Relaxed structures from a DFT study of these cases:
- tetrakis(dimethylamido)molybdenum adsorbed on a full inhibitor layer of (dimethylamino)trimethylsilane (bound by SiMe3(NMe2) + H* → SiC3H9* + C2H7N; 2.7 per nm²) on amorphous Al2O3 with 7.2 OH per nm²
- the reaction O-[C3H9Si]* + Mo(NMe2)4 → O-Mo(NMe2)3* + [C3H9Si]NMe2 (Mo(NMe2)4 = tetrakis(dimethylamido)molybdenum) at a full inhibitor layer of (dimethylamino)trimethylsilane (bound by SiMe3(NMe2) + H* → SiC3H9* + C2H7N; 2.7 per nm²) on amorphous Al2O3 with 7.2 OH per nm²
- the reaction O-H* + Mo(NMe2)4 → O-Mo(NMe2)3* + HNMe2 (Mo(NMe2)4 = tetrakis(dimethylamido)molybdenum) at a full inhibitor layer of (dimethylamino)trimethylsilane (bound by SiMe3(NMe2) + H* → SiC3H9* + C2H7N; 2.7 per nm²) on amorphous Al2O3 with 7.2 OH per nm²
- tetrakis(dimethylamido)molybdenum adsorbed on a full inhibitor layer of (dimethylamino)trimethylsilane (bound by SiMe3(NMe2) + H* → SiC3H9* + C2H7N; 2.7 per nm²), less one molecule per cell, on amorphous Al2O3 with 7.2 OH per nm²
- the reaction O-H* + Mo(NMe2)4 → O-Mo(NMe2)3* + HNMe2 (Mo(NMe2)4 = tetrakis(dimethylamido)molybdenum) at a full inhibitor layer of (dimethylamino)trimethylsilane (bound by SiMe3(NMe2) + H* → SiC3H9* + C2H7N; 2.7 per nm²), less one molecule per cell, on amorphous Al2O3 with 7.2 OH per nm²
- the reaction O-[C3H9Si]* + Mo(NMe2)4 → O-Mo(NMe2)3* + [C3H9Si]NMe2 (Mo(NMe2)4 = tetrakis(dimethylamido)molybdenum) at a full inhibitor layer of (dimethylamino)trimethylsilane (bound by SiMe3(NMe2) + H* → SiC3H9* + C2H7N; 2.7 per nm²), less one molecule per cell, on amorphous Al2O3 with 7.2 OH per nm²

They can include metastable forms and reference structures, such as a clean host or a free molecule. Learned potentials proposed many of the starting structures, and made any amorphous part.

A slab (Al36C14H54MoN4O61Si2), relaxed in r2SCAN+rVV10 with the first 52 atoms held:
172
Lattice="10.3634 0 0 -0.0736 10.699 0 0 0 32.5" pbc="T T F"
H 0.559 4.656 6
H 9.607 0.713 6.199
H 5.632 10.403 6.731
O 0.467 5.129 6.829
O 9.748 10.666 6.761
H 9.216 6.821 7.071
O 5.081 10.394 7.52
H 5.85 3.325 7.611
H 1.074 0.032 7.696
O 8.667 6.339 7.703
O 9.895 2.857 7.856
O 7.309 9.059 7.923
O 7.394 1.112 8.008
O 5.21 2.731 8.013
O 2.407 3.369 8.13
Al 9.449 4.684 8.081
Al 1.776 5.05 8.104
O 2.843 6.349 8.106
Al 8.641 10.293 8.097
O 1.708 0.529 8.281
Al 1.059 2.227 8.485
Al 5.694 1.061 8.626
O 7.882 4.029 8.639
O 9.609 8.793 8.656
Al 8.473 2.212 8.85
Al 5.698 9.097 8.78
Al 8.071 7.672 8.858
O 3.776 9.044 9.201
Al 3.864 3.176 9.336
O 0.419 4.942 9.326
O 9.387 0.712 9.424
Al 3.141 7.388 9.432
O 4.031 1.361 9.509
O 6.329 7.542 9.528
Al 2.936 10.63 9.5
O 5.972 10.427 9.972
Al 6.879 4.149 10.114
O 0.801 2.328 10.245
O 5.134 4.168 10.174
Al 10.305 8.272 10.16
O 1.593 7.613 10.329
O 9.011 7.104 10.36
O 7.605 2.534 10.503
O 2.728 4.054 10.619
Al 0.226 0.58 10.739
O 4.096 6.629 10.674
Al 0.954 4.024 10.781
O 1.936 10.629 10.955
O 7.274 5.504 11.122
Al 5.875 6.843 11.183
O 9.971 9.604 11.252
Al 4.009 4.947 11.604
Al 8.887 5.919 11.69
Al 5.908 10.138 11.667
O 10.066 4.549 11.955
Al 8.052 1.799 12.066
Al 2.002 7.299 12.105
O 9.785 1.346 12.195
O 6.338 8.426 12.175
O 7.082 0.442 12.49
O 2.466 5.654 12.559
O 5.234 5.95 12.606
O 4.395 10.521 12.593
O 0.292 7.471 12.707
Al 2.519 10.364 12.706
O 4.488 3.579 12.803
Al 10.051 9.159 12.901
O 2.758 8.523 13.148
O 7.601 3.073 13.173
O 2.291 1.414 13.316
O 8.628 5.942 13.489
O 0.865 10.219 13.548
Al 0.374 1.218 13.721
Al 3.482 2.549 13.781
Al 6.01 3.287 13.802
Al 9.708 4.347 13.818
Al 7.035 8.512 13.836
O 8.786 8.631 13.968
Al 5.125 0.143 14.226
Al 2.249 5.388 14.288
Al 5.136 6.119 14.304
O 0.218 2.88 14.39
Al 9.958 7.055 14.447
O 5.007 1.879 14.508
O 0.549 5.519 14.535
O 6.498 9.974 14.742
H 1.598 3.332 14.838
O 2.564 3.706 14.796
O 6.482 7.139 14.776
O 9.377 0.839 14.9
O 6.043 4.695 14.899
O 3.503 6.511 14.868
Al 7.641 5.628 15.052
Al 2.85 8.277 15.083
O 3.68 10.014 15.115
O 8.645 4.175 15.318
O 1.015 7.982 15.283
Al 7.933 10.684 15.585
Al 9.197 2.514 15.73
O 8.834 6.763 15.919
H 3.608 10.251 16.08
O 7.558 1.66 16.173
H 0.903 8.024 16.243
H 8.483 7.605 16.272
H 0.527 10.094 16.305
H 5.339 1.082 16.767
O 8.217 9.477 16.791
H 7.013 1.911 16.919
O 3.127 8.229 16.859
H 0.543 5.522 17.029
H 5.178 6.652 17.023
H 4.668 4.942 17.123
O 9.985 2.581 17.27
H 3.395 2.027 17.359
H 5.858 10.23 17.425
C 0.472 10.303 17.374
H 0.543 0.688 17.474
C 5.335 0.421 17.644
H 1.88 4.503 17.599
C 4.953 5.83 17.702
H 1.361 9.885 17.847
C 0.947 4.995 17.895
N 3.968 0.091 17.995
H 8.069 4.972 17.97
H 3.035 6.257 18.099
Si 9.257 9.611 18.067
C 3.261 1.341 18.212
H -0.003 7.406 18.245
H 2.198 1.189 18.337
H 5.853 5.576 18.264
H 5.844 0.953 18.468
Si 10.115 3.677 18.457
Mo 3.704 8.881 18.541
N 3.898 6.238 18.635
H 1.159 5.716 18.687
C 8.425 4.404 18.832
H 8.683 7.279 18.753
C 9.565 7.919 18.785
H 8.507 1.058 18.961
H 7.7 3.611 19.046
H 3.651 1.864 19.101
H 6.437 7.335 19.113
H 3.785 4.195 19.233
C 8.524 0.029 19.328
H 7.421 10.401 19.483
H 1.558 0.1 19.723
H 8.44 5.076 19.694
C 3.777 5.202 19.668
H 9.889 7.997 19.825
N 5.238 8.903 19.797
H 1.456 2.603 19.936
C 0.422 2.938 20.041
C 6.237 7.891 20.025
N 2.374 8.9 19.981
H 2.857 5.318 20.233
H 9.035 0.024 20.293
H 10.193 2.093 20.393
H 4.623 5.278 20.355
H 7.183 8.339 20.356
C 1.613 10.033 20.477
H 4.501 10.668 20.681
H 0.406 3.701 20.826
H 1.481 7.144 20.807
H 5.933 7.177 20.809
H 0.613 9.722 20.811
H 3.248 7.252 20.95
C 5.143 9.819 20.923
C 2.327 7.83 20.971
H 6.13 10.209 21.206
H 2.105 10.491 21.35
H 4.721 9.321 21.809
H 2.216 8.238 21.983

A slab (Al36C12H47MoN3O61Si2), relaxed in r2SCAN+rVV10 with the first 52 atoms held:
162
Lattice="10.3634 0 0 -0.0736 10.699 0 0 0 32.5" pbc="T T F"
H 0.559 4.656 6
H 9.607 0.713 6.199
H 5.632 10.403 6.731
O 0.467 5.129 6.829
O 9.748 10.666 6.761
H 9.216 6.821 7.071
O 5.081 10.394 7.52
H 5.85 3.325 7.611
H 1.074 0.032 7.696
O 8.667 6.339 7.703
O 9.895 2.857 7.856
O 7.309 9.059 7.923
O 7.394 1.112 8.008
O 5.21 2.731 8.013
O 2.407 3.369 8.13
Al 9.449 4.684 8.081
Al 1.776 5.05 8.104
O 2.843 6.349 8.106
Al 8.641 10.293 8.097
O 1.708 0.529 8.281
Al 1.059 2.227 8.485
Al 5.694 1.061 8.626
O 7.882 4.029 8.639
O 9.609 8.793 8.656
Al 8.473 2.212 8.85
Al 5.698 9.097 8.78
Al 8.071 7.672 8.858
O 3.776 9.044 9.201
Al 3.864 3.176 9.336
O 0.419 4.942 9.326
O 9.387 0.712 9.424
Al 3.141 7.388 9.432
O 4.031 1.361 9.509
O 6.329 7.542 9.528
Al 2.936 10.63 9.5
O 5.972 10.427 9.972
Al 6.879 4.149 10.114
O 0.801 2.328 10.245
O 5.134 4.168 10.174
Al 10.305 8.272 10.16
O 1.593 7.613 10.329
O 9.011 7.104 10.36
O 7.605 2.534 10.503
O 2.728 4.054 10.619
Al 0.226 0.58 10.739
O 4.096 6.629 10.674
Al 0.954 4.024 10.781
O 1.936 10.629 10.955
O 7.274 5.504 11.122
Al 5.875 6.843 11.183
O 9.971 9.604 11.252
Al 4.009 4.947 11.604
Al 5.88 10.125 11.646
Al 8.889 5.926 11.697
O 10.059 4.55 11.946
Al 8.01 1.815 12.09
Al 1.997 7.28 12.087
O 9.731 1.31 12.206
O 6.368 8.452 12.193
O 4.382 10.528 12.525
O 6.879 0.555 12.58
O 2.478 5.649 12.565
O 5.24 5.968 12.614
O 0.286 7.449 12.674
Al 2.542 10.384 12.698
O 4.495 3.595 12.807
Al 10.09 9.147 12.9
O 2.752 8.523 13.092
O 7.61 3.119 13.174
O 2.299 1.431 13.305
O 8.618 5.941 13.497
O 0.887 10.231 13.535
Al 0.377 1.222 13.722
Al 3.502 2.547 13.792
Al 6.016 3.332 13.81
Al 9.692 4.345 13.812
Al 7.073 8.515 13.87
O 8.821 8.62 13.962
Al 5.337 0.219 14.066
Al 2.256 5.392 14.302
Al 5.145 6.144 14.316
O 0.217 2.89 14.36
Al 9.96 7.05 14.437
O 5.049 1.905 14.503
O 0.55 5.518 14.509
H 1.612 3.336 14.833
O 2.576 3.707 14.798
O 6.495 7.152 14.8
O 6.613 9.988 14.789
O 6.039 4.719 14.927
O 3.509 6.534 14.871
O 9.433 0.845 14.95
Al 2.852 8.31 14.977
O 3.85 9.986 14.954
Al 7.649 5.635 15.087
O 1.005 8.009 15.207
O 8.649 4.174 15.335
Al 8.022 10.682 15.68
Al 9.246 2.53 15.764
O 8.861 6.761 15.926
H 3.801 10.161 15.908
O 7.613 1.651 16.243
H 0.936 8.084 16.171
H 8.554 7.598 16.323
H 0.924 10.183 16.695
H 0.753 5.442 16.825
O 2.993 8.402 16.75
H 7.001 1.92 16.929
O 8.42 9.524 16.892
H 5.258 0.744 17.027
O 10.122 2.614 17.245
H 2.159 4.531 17.41
H 5.14 6.23 17.499
H 6.031 9.942 17.514
C 1.216 5.003 17.71
C 0.669 10.389 17.737
H 0.702 0.773 17.847
C 5.538 0.101 17.882
H 6.835 6.561 17.923
H -0.021 7.31 18.139
H 8.306 4.941 18.16
Si 9.411 9.613 18.212
H 3.324 1.491 18.313
C 5.821 6.436 18.333
Si 0.067 3.704 18.409
H 1.446 5.803 18.409
H 1.479 9.99 18.352
H 6.211 0.694 18.522
Mo 3.762 8.515 18.46
N 4.29 10.374 18.619
C 9.688 7.872 18.806
H 8.756 7.31 18.878
C 8.802 4.425 18.984
H 5.847 5.55 18.987
N 5.385 7.617 19.039
C 3.682 0.846 19.133
H 8.568 0.967 19.25
H 8.142 3.621 19.327
C 8.624 10.629 19.571
H 2.825 0.568 19.735
H 1.928 2.66 19.692
H 4.361 1.452 19.752
H 8.911 5.136 19.806
H 3.141 6.029 19.767
H 10.162 7.872 19.789
C 0.89 2.923 19.895
H 7.655 10.237 19.884
N 2.625 8.069 19.988
H 7.169 7.98 20.128
H 0.37 2.022 20.23
C 6.094 7.834 20.287
H 9.278 10.637 20.448
C 2.626 6.692 20.467
H 1.605 6.304 20.604
H 1.763 9.896 20.584
H 0.89 3.633 20.727
H 5.701 8.72 20.787
H 5.978 6.974 20.961
C 2.054 8.934 21.003
H 3.138 6.615 21.437
H 1.152 8.482 21.441
H 2.754 9.115 21.832

A slab (Al36C6H30O61Si2), relaxed in r2SCAN+rVV10 with the first 52 atoms held:
135
Lattice="10.3634 0 0 -0.0736 10.699 0 0 0 27.5" pbc="T T F"
H 0.559 4.656 6
H 9.607 0.713 6.199
H 5.632 10.403 6.731
O 0.467 5.129 6.829
O 9.748 10.666 6.761
H 9.216 6.821 7.071
O 5.081 10.394 7.52
H 5.85 3.325 7.611
H 1.074 0.032 7.696
O 8.667 6.339 7.703
O 9.895 2.857 7.856
O 7.309 9.059 7.923
O 7.394 1.112 8.008
O 5.21 2.731 8.013
O 2.407 3.369 8.13
Al 9.449 4.684 8.081
Al 1.776 5.05 8.104
O 2.843 6.349 8.106
Al 8.641 10.293 8.097
O 1.708 0.529 8.281
Al 1.059 2.227 8.485
Al 5.694 1.061 8.626
O 7.882 4.029 8.639
O 9.609 8.793 8.656
Al 8.473 2.212 8.85
Al 5.698 9.097 8.78
Al 8.071 7.672 8.858
O 3.776 9.044 9.201
Al 3.864 3.176 9.336
O 0.419 4.942 9.326
O 9.387 0.712 9.424
Al 3.141 7.388 9.432
O 4.031 1.361 9.509
O 6.329 7.542 9.528
Al 2.936 10.63 9.5
O 5.972 10.427 9.972
Al 6.879 4.149 10.114
O 0.801 2.328 10.245
O 5.134 4.168 10.174
Al 10.305 8.272 10.16
O 1.593 7.613 10.329
O 9.011 7.104 10.36
O 7.605 2.534 10.503
O 2.728 4.054 10.619
Al 0.226 0.58 10.739
O 4.096 6.629 10.674
Al 0.954 4.024 10.781
O 1.936 10.629 10.955
O 7.274 5.504 11.122
Al 5.875 6.843 11.183
O 9.971 9.604 11.252
Al 4.009 4.947 11.604
Al 5.879 10.122 11.641
Al 8.893 5.927 11.702
O 10.065 4.551 11.953
Al 8.006 1.817 12.091
Al 1.993 7.276 12.082
O 9.727 1.312 12.203
O 6.369 8.455 12.197
O 4.38 10.545 12.5
O 6.87 0.558 12.58
O 2.479 5.65 12.568
O 5.236 5.975 12.621
O 0.281 7.435 12.668
Al 2.546 10.395 12.687
O 4.495 3.598 12.802
Al 10.098 9.138 12.902
O 2.747 8.53 13.072
O 7.607 3.122 13.175
O 2.298 1.439 13.297
O 8.623 5.928 13.508
O 0.889 10.236 13.526
Al 0.375 1.222 13.716
Al 3.506 2.547 13.788
Al 6.013 3.342 13.807
Al 9.699 4.342 13.824
Al 7.072 8.522 13.878
Al 5.356 0.235 14.04
O 8.823 8.613 13.962
Al 2.26 5.395 14.303
Al 5.143 6.158 14.324
O 0.22 2.886 14.359
Al 9.958 7.045 14.448
O 5.058 1.914 14.497
O 0.556 5.522 14.534
H 1.621 3.336 14.833
O 2.581 3.71 14.792
O 6.502 7.154 14.805
O 6.622 10.004 14.791
O 9.427 0.836 14.949
O 6.036 4.726 14.928
O 3.498 6.553 14.88
Al 2.85 8.344 14.947
O 3.883 10.003 14.909
Al 7.652 5.624 15.091
O 0.987 8.044 15.188
O 8.65 4.154 15.352
Al 8.036 10.662 15.701
Al 9.27 2.514 15.78
O 8.86 6.751 15.94
H 3.895 10.087 15.878
H 0.817 8.373 16.08
O 7.645 1.611 16.329
H 8.538 7.603 16.292
O 3.057 8.603 16.692
O 8.407 9.441 16.858
H 0.966 5.509 17.044
H 7.09 1.867 17.066
O 10.226 2.56 17.212
H 2.919 7.881 17.305
H 2.384 4.491 17.379
C 1.468 4.907 17.807
H 8.667 4.97 18.33
H 0.072 7.641 18.297
Si 0.311 3.557 18.411
H 0.695 9.298 18.444
Si 8.572 9.249 18.484
H 1.751 5.567 18.632
H 7.461 7.029 18.578
H 6.291 8.338 18.785
C 10.294 8.602 18.803
H 8.992 0.963 18.899
C 7.299 8.004 19.045
C 9.157 4.397 19.122
C 8.366 0.184 19.341
H 7.32 0.495 19.263
H 2.053 2.041 19.3
H 8.439 3.671 19.514
C 1.194 2.565 19.727
H 9.401 5.093 19.929
H 0.112 8.433 19.867
H 7.333 7.852 20.127
H 0.539 1.813 20.173
H 8.603 0.122 20.407
H 1.561 3.206 20.532

A slab (Al36C6H30O61Si2), relaxed in r2SCAN+rVV10 with the first 52 atoms held:
135
Lattice="10.3634 0 0 -0.0736 10.699 0 0 0 27.5" pbc="T T F"
H 0.559 4.656 6
H 9.607 0.713 6.199
H 5.632 10.403 6.731
O 0.467 5.129 6.829
O 9.748 10.666 6.761
H 9.216 6.821 7.071
O 5.081 10.394 7.52
H 5.85 3.325 7.611
H 1.074 0.032 7.696
O 8.667 6.339 7.703
O 9.895 2.857 7.856
O 7.309 9.059 7.923
O 7.394 1.112 8.008
O 5.21 2.731 8.013
O 2.407 3.369 8.13
Al 9.449 4.684 8.081
Al 1.776 5.05 8.104
O 2.843 6.349 8.106
Al 8.641 10.293 8.097
O 1.708 0.529 8.281
Al 1.059 2.227 8.485
Al 5.694 1.061 8.626
O 7.882 4.029 8.639
O 9.609 8.793 8.656
Al 8.473 2.212 8.85
Al 5.698 9.097 8.78
Al 8.071 7.672 8.858
O 3.776 9.044 9.201
Al 3.864 3.176 9.336
O 0.419 4.942 9.326
O 9.387 0.712 9.424
Al 3.141 7.388 9.432
O 4.031 1.361 9.509
O 6.329 7.542 9.528
Al 2.936 10.63 9.5
O 5.972 10.427 9.972
Al 6.879 4.149 10.114
O 0.801 2.328 10.245
O 5.134 4.168 10.174
Al 10.305 8.272 10.16
O 1.593 7.613 10.329
O 9.011 7.104 10.36
O 7.605 2.534 10.503
O 2.728 4.054 10.619
Al 0.226 0.58 10.739
O 4.096 6.629 10.674
Al 0.954 4.024 10.781
O 1.936 10.629 10.955
O 7.274 5.504 11.122
Al 5.875 6.843 11.183
O 9.971 9.604 11.252
Al 4.009 4.947 11.604
Al 5.879 10.122 11.642
Al 8.893 5.926 11.701
O 10.066 4.551 11.953
Al 8.007 1.817 12.091
Al 1.995 7.278 12.083
O 9.727 1.312 12.204
O 6.369 8.455 12.198
O 4.38 10.544 12.502
O 6.87 0.558 12.579
O 2.48 5.651 12.568
O 5.236 5.976 12.621
O 0.284 7.438 12.671
Al 2.546 10.395 12.687
O 4.495 3.599 12.802
Al 10.098 9.139 12.902
O 2.749 8.53 13.075
O 7.607 3.12 13.175
O 2.299 1.438 13.298
O 8.626 5.93 13.506
O 0.889 10.236 13.527
Al 0.375 1.222 13.717
Al 3.507 2.546 13.788
Al 6.013 3.342 13.806
Al 9.702 4.343 13.825
Al 7.072 8.523 13.877
Al 5.355 0.234 14.041
O 8.824 8.615 13.964
Al 2.262 5.395 14.303
Al 5.145 6.158 14.324
O 0.22 2.885 14.362
Al 9.962 7.047 14.448
O 5.058 1.914 14.497
O 0.559 5.522 14.536
H 1.623 3.336 14.837
O 2.583 3.71 14.794
O 6.504 7.155 14.806
O 6.622 10.005 14.79
O 9.428 0.836 14.95
O 6.039 4.727 14.926
O 3.501 6.551 14.881
Al 2.855 8.343 14.949
O 3.886 10 14.914
Al 7.655 5.625 15.086
O 0.992 8.045 15.193
O 8.651 4.156 15.349
Al 8.037 10.661 15.699
Al 9.266 2.515 15.779
O 8.862 6.751 15.938
H 3.904 10.078 15.885
H 0.826 8.363 16.091
O 7.641 1.61 16.326
H 8.54 7.606 16.284
O 3.069 8.591 16.697
O 8.405 9.439 16.856
H 7.1 1.858 17.076
H 0.942 5.522 17.066
O 10.207 2.571 17.219
H 2.956 7.857 17.301
H 2.35 4.504 17.433
C 1.427 4.922 17.842
H 8.611 4.997 18.29
Si 0.254 3.577 18.424
H 7.247 7.017 18.424
H 10.257 7.561 18.39
Si 8.419 9.203 18.483
H 6.093 8.348 18.55
H 1.695 5.586 18.67
H 0.53 9.19 18.682
C 7.065 7.986 18.897
C 10.085 8.496 18.932
H 8.854 0.902 18.967
C 9.084 4.424 19.092
H 7.155 0.46 19.221
C 8.188 0.128 19.356
H 1.95 2.048 19.38
H 8.355 3.704 19.475
C 1.089 2.592 19.776
H 9.316 5.122 19.901
H 6.996 7.81 19.973
H 10.159 8.269 19.999
H 0.409 1.859 20.215
H 8.358 0.045 20.432
H 1.444 3.238 20.582

A slab (Al36C14H54MoN4O61Si2), relaxed in r2SCAN+rVV10 with the first 52 atoms held:
172
Lattice="10.3634 0 0 -0.0736 10.699 0 0 0 32.5" pbc="T T F"
H 0.559 4.656 6
H 9.607 0.713 6.199
H 5.632 10.403 6.731
O 0.467 5.129 6.829
O 9.748 10.666 6.761
H 9.216 6.821 7.071
O 5.081 10.394 7.52
H 5.85 3.325 7.611
H 1.074 0.032 7.696
O 8.667 6.339 7.703
O 9.895 2.857 7.856
O 7.309 9.059 7.923
O 7.394 1.112 8.008
O 5.21 2.731 8.013
O 2.407 3.369 8.13
Al 9.449 4.684 8.081
Al 1.776 5.05 8.104
O 2.843 6.349 8.106
Al 8.641 10.293 8.097
O 1.708 0.529 8.281
Al 1.059 2.227 8.485
Al 5.694 1.061 8.626
O 7.882 4.029 8.639
O 9.609 8.793 8.656
Al 8.473 2.212 8.85
Al 5.698 9.097 8.78
Al 8.071 7.672 8.858
O 3.776 9.044 9.201
Al 3.864 3.176 9.336
O 0.419 4.942 9.326
O 9.387 0.712 9.424
Al 3.141 7.388 9.432
O 4.031 1.361 9.509
O 6.329 7.542 9.528
Al 2.936 10.63 9.5
O 5.972 10.427 9.972
Al 6.879 4.149 10.114
O 0.801 2.328 10.245
O 5.134 4.168 10.174
Al 10.305 8.272 10.16
O 1.593 7.613 10.329
O 9.011 7.104 10.36
O 7.605 2.534 10.503
O 2.728 4.054 10.619
Al 0.226 0.58 10.739
O 4.096 6.629 10.674
Al 0.954 4.024 10.781
O 1.936 10.629 10.955
O 7.274 5.504 11.122
Al 5.875 6.843 11.183
O 9.971 9.604 11.252
Al 4.009 4.947 11.604
Al 5.876 10.118 11.637
Al 8.891 5.928 11.71
O 10.069 4.55 11.964
Al 8.008 1.82 12.092
Al 1.99 7.274 12.075
O 9.728 1.305 12.23
O 6.376 8.454 12.194
O 4.373 10.553 12.482
O 6.86 0.564 12.574
O 2.472 5.648 12.559
O 5.24 5.972 12.612
O 0.285 7.441 12.675
Al 2.542 10.398 12.68
O 4.495 3.601 12.811
Al 10.098 9.143 12.903
O 2.748 8.529 13.05
O 7.608 3.121 13.174
O 2.292 1.438 13.307
O 8.633 5.949 13.516
O 0.893 10.233 13.533
Al 0.372 1.215 13.762
Al 3.503 2.545 13.789
Al 6.018 3.328 13.82
Al 9.71 4.351 13.841
Al 7.085 8.518 13.873
Al 5.369 0.233 14.013
O 8.835 8.623 13.982
Al 2.263 5.393 14.291
Al 5.16 6.143 14.312
O 0.206 2.88 14.42
O 5.043 1.9 14.494
Al 9.971 7.056 14.457
O 0.566 5.526 14.552
O 2.589 3.716 14.796
O 6.509 7.151 14.801
O 6.63 10 14.764
H 1.638 3.343 14.876
O 6.043 4.72 14.93
O 3.518 6.537 14.851
Al 2.876 8.319 14.912
O 3.954 9.916 14.878
O 9.473 0.815 15.049
Al 7.655 5.639 15.113
O 1.019 8.042 15.185
O 8.659 4.192 15.34
Al 8.058 0.024 15.707
Al 9.205 2.546 15.803
H 4.015 9.967 15.848
O 8.876 6.779 15.959
O 7.506 1.717 16.084
H 0.948 8.216 16.134
H 1.886 0.242 16.151
H 8.553 7.604 16.359
H 2.725 1.775 16.532
H 6.878 2.009 16.748
O 3.073 8.492 16.677
C 2.438 0.799 16.925
H 2.887 5.578 17.14
H 5.57 8.136 17.089
O 8.147 9.654 17.053
H 3.344 0.225 17.157
H 4.239 3.641 17.225
H 3.252 7.709 17.198
O 9.8 2.635 17.431
H 5.514 0.54 17.638
H 1.223 5.566 17.737
H 7.605 5.497 17.795
H 6.189 4.433 17.924
H 0.318 9.967 17.856
C 2.245 5.273 17.982
N 1.643 0.955 18.119
H 7.84 3.784 18.067
C 5.994 8.09 18.094
C 3.746 3.45 18.196
N 2.349 3.838 18.172
H 6.499 7.133 18.211
C 7.19 4.628 18.311
H 3.856 2.394 18.438
Si 7.142 9.534 18.354
C 6.138 0.366 18.523
Mo 0.874 2.625 18.627
C 1.051 10.369 18.573
H 6.724 1.266 18.726
H 9.618 5.205 18.691
H 1.86 9.634 18.671
H 5.164 8.115 18.805
H 2.578 5.855 18.86
H 4.295 4.022 18.957
H 5.45 0.237 19.364
H 10.203 6.699 19.432
H 0.55 10.491 19.532
C 9.849 5.679 19.647
H 8.853 8.522 19.817
C 8.145 9.348 19.909
H 0.341 5.146 20.095
H 8.709 10.26 20.121
Si 7.202 4.885 20.167
H 4.869 5.741 20.323
H 2.528 1.009 20.476
N 8.696 5.69 20.513
N 0.866 2.305 20.576
H 7.687 2.46 20.571
H 5.969 2.83 20.766
C 5.807 5.944 20.845
H 6.018 7.009 20.753
H 7.506 9.142 20.772
C 6.982 3.198 20.96
C 1.894 1.493 21.217
H 9.669 3.587 21.155
C 0.074 2.957 21.597
H 9.385 7.27 21.724
C 8.976 6.255 21.817
H 1.446 0.714 21.855
H 2.533 2.111 21.866
H 5.635 5.721 21.902
H 7.109 3.241 22.045
H 9.934 2.216 22.235
H 0.698 3.578 22.262
H 9.706 5.656 22.38
H 8.064 6.322 22.413

A slab (Al36C9H39MoN3O61Si), relaxed in r2SCAN+rVV10 with the first 52 atoms held:
150
Lattice="10.3634 0 0 -0.0736 10.699 0 0 0 32.5" pbc="T T F"
H 0.559 4.656 6
H 9.607 0.713 6.199
H 5.632 10.403 6.731
O 0.467 5.129 6.829
O 9.748 10.666 6.761
H 9.216 6.821 7.071
O 5.081 10.394 7.52
H 5.85 3.325 7.611
H 1.074 0.032 7.696
O 8.667 6.339 7.703
O 9.895 2.857 7.856
O 7.309 9.059 7.923
O 7.394 1.112 8.008
O 5.21 2.731 8.013
O 2.407 3.369 8.13
Al 9.449 4.684 8.081
Al 1.776 5.05 8.104
O 2.843 6.349 8.106
Al 8.641 10.293 8.097
O 1.708 0.529 8.281
Al 1.059 2.227 8.485
Al 5.694 1.061 8.626
O 7.882 4.029 8.639
O 9.609 8.793 8.656
Al 8.473 2.212 8.85
Al 5.698 9.097 8.78
Al 8.071 7.672 8.858
O 3.776 9.044 9.201
Al 3.864 3.176 9.336
O 0.419 4.942 9.326
O 9.387 0.712 9.424
Al 3.141 7.388 9.432
O 4.031 1.361 9.509
O 6.329 7.542 9.528
Al 2.936 10.63 9.5
O 5.972 10.427 9.972
Al 6.879 4.149 10.114
O 0.801 2.328 10.245
O 5.134 4.168 10.174
Al 10.305 8.272 10.16
O 1.593 7.613 10.329
O 9.011 7.104 10.36
O 7.605 2.534 10.503
O 2.728 4.054 10.619
Al 0.226 0.58 10.739
O 4.096 6.629 10.674
Al 0.954 4.024 10.781
O 1.936 10.629 10.955
O 7.274 5.504 11.122
Al 5.875 6.843 11.183
O 9.971 9.604 11.252
Al 4.009 4.947 11.604
Al 5.881 10.119 11.637
Al 8.895 5.925 11.707
O 10.069 4.548 11.96
Al 8.007 1.821 12.093
Al 1.987 7.273 12.077
O 9.727 1.316 12.202
O 6.371 8.453 12.195
O 4.377 10.546 12.478
O 6.862 0.566 12.575
O 2.477 5.651 12.567
O 5.236 5.976 12.623
O 0.274 7.428 12.665
Al 2.546 10.399 12.687
O 4.494 3.603 12.807
Al 10.096 9.136 12.903
O 2.741 8.529 13.059
O 7.614 3.127 13.182
O 2.297 1.443 13.3
O 8.623 5.916 13.519
O 0.887 10.238 13.527
Al 0.367 1.221 13.72
Al 3.503 2.552 13.794
Al 6.015 3.342 13.807
Al 9.7 4.334 13.84
Al 7.067 8.515 13.877
Al 5.352 0.239 14.014
O 8.818 8.605 13.959
Al 2.258 5.4 14.3
Al 5.145 6.156 14.327
O 0.221 2.878 14.383
Al 9.952 7.043 14.447
O 5.058 1.913 14.491
O 0.557 5.522 14.546
O 2.59 3.721 14.802
O 6.504 7.149 14.811
O 6.603 10 14.771
O 9.401 0.828 14.931
H 1.638 3.342 14.866
O 6.038 4.723 14.934
O 3.498 6.56 14.881
Al 2.848 8.351 14.928
O 3.873 10.003 14.868
Al 7.657 5.616 15.107
O 0.983 8.052 15.173
O 8.665 4.152 15.385
Al 7.997 10.68 15.684
Al 9.27 2.499 15.799
H 3.874 10.109 15.836
O 8.859 6.759 15.949
H 0.811 8.413 16.053
O 7.613 1.628 16.303
H 8.524 7.611 16.291
O 3.047 8.645 16.671
H 4.045 1.128 16.826
O 8.33 9.465 16.858
H 7.035 1.888 17.022
H 0.939 6.161 17.121
O 10.218 2.389 17.245
H 4.753 3.48 17.26
H 2.454 5.237 17.261
H 2.901 7.942 17.303
H 2.559 0.509 17.569
C 3.429 1.152 17.741
C 1.647 5.705 17.826
N 3.035 2.516 18.038
C 4.205 3.356 18.209
H 0.145 7.942 18.246
H 0.622 9.641 18.285
H 2.075 6.51 18.448
H 4.028 0.696 18.545
Mo 1.167 2.825 18.514
Si 8.529 9.354 18.484
H 3.921 4.344 18.57
H 9.478 5.684 18.645
H 7.605 7.049 18.597
N 0.99 4.719 18.663
C -0.042 8.899 18.739
H 4.906 2.923 18.942
H 6.364 8.256 18.943
H 8.751 1.095 18.956
H 7.087 0.493 19.134
C 7.412 7.995 19.11
C 8.142 0.261 19.315
C 10.22 5.31 19.364
H 0.247 8.783 19.786
H 0.665 0.389 19.991
H 9.746 4.561 19.998
H 0.166 6.157 19.992
H 7.548 7.82 20.181
H 8.272 0.192 20.398
N 1.017 2.404 20.42
C 0.894 1.026 20.846
H 1.524 4.284 21.207
H 1.818 0.654 21.316
C 1.397 3.255 21.536
H 0.081 0.899 21.576
H 2.343 2.922 21.991
H 0.635 3.231 22.328
